Relaxed structures: GaTe on PtSe2

In the stack, the two sheets are strained by up to about 3% to share a cell.

The stack (Ga14Pt9Se18Te14), relaxed in r2SCAN+rVV10:
55
Lattice="10.9121 0 0 -5.456 9.4501 0 0 0 25.2797" pbc="T T F"
Se -0.005 2.096 6.972
Se 3.63 2.097 6.967
Se 7.278 2.101 6.966
Se 1.818 5.248 6.972
Se -1.818 5.257 6.971
Se 5.456 5.257 6.969
Se -3.64 8.403 6.973
Se 0.004 8.397 6.969
Se 3.645 8.395 6.972
Pt 0 -0.001 8.334
Pt 7.28 0 8.32
Pt 1.815 3.146 8.326
Pt -1.82 3.155 8.325
Pt 5.454 3.151 8.312
Pt -3.639 6.304 8.329
Pt 0.002 6.3 8.331
Pt 3.637 6.298 8.33
Pt -1.818 9.448 8.323
Se 1.824 1.046 9.685
Se 5.464 1.05 9.663
Se 9.093 1.061 9.681
Se -0.002 4.202 9.689
Se 3.631 4.189 9.675
Se 7.265 4.205 9.672
Se -1.813 7.35 9.687
Se 5.452 7.348 9.69
Se 1.822 7.352 9.686
Te 1.088 2.427 13.344
Te 0.307 6.467 13.341
Te -3.588 7.82 13.338
Te 3.424 9.162 13.346
Te 4.979 1.071 13.37
Te 8.114 3.766 13.356
Te 4.215 5.126 13.351
Ga 0.311 0.169 14.584
Ga 7.329 1.522 14.589
Ga 3.426 2.876 14.591
Ga -0.468 4.221 14.592
Ga 6.548 5.571 14.591
Ga 2.648 6.917 14.586
Ga -1.256 8.262 14.588
Ga 0.31 0.17 17.023
Ga 7.326 1.521 17.025
Ga 3.428 2.873 17.026
Ga -0.47 4.221 17.025
Ga 6.547 5.57 17.025
Ga 2.649 6.917 17.024
Ga -1.252 8.267 17.024
Te 4.986 1.07 18.257
Te 1.089 2.42 18.26
Te 8.105 3.77 18.261
Te 4.209 5.121 18.261
Te 0.31 6.47 18.262
Te -3.589 7.82 18.261
Te 3.428 9.169 18.258
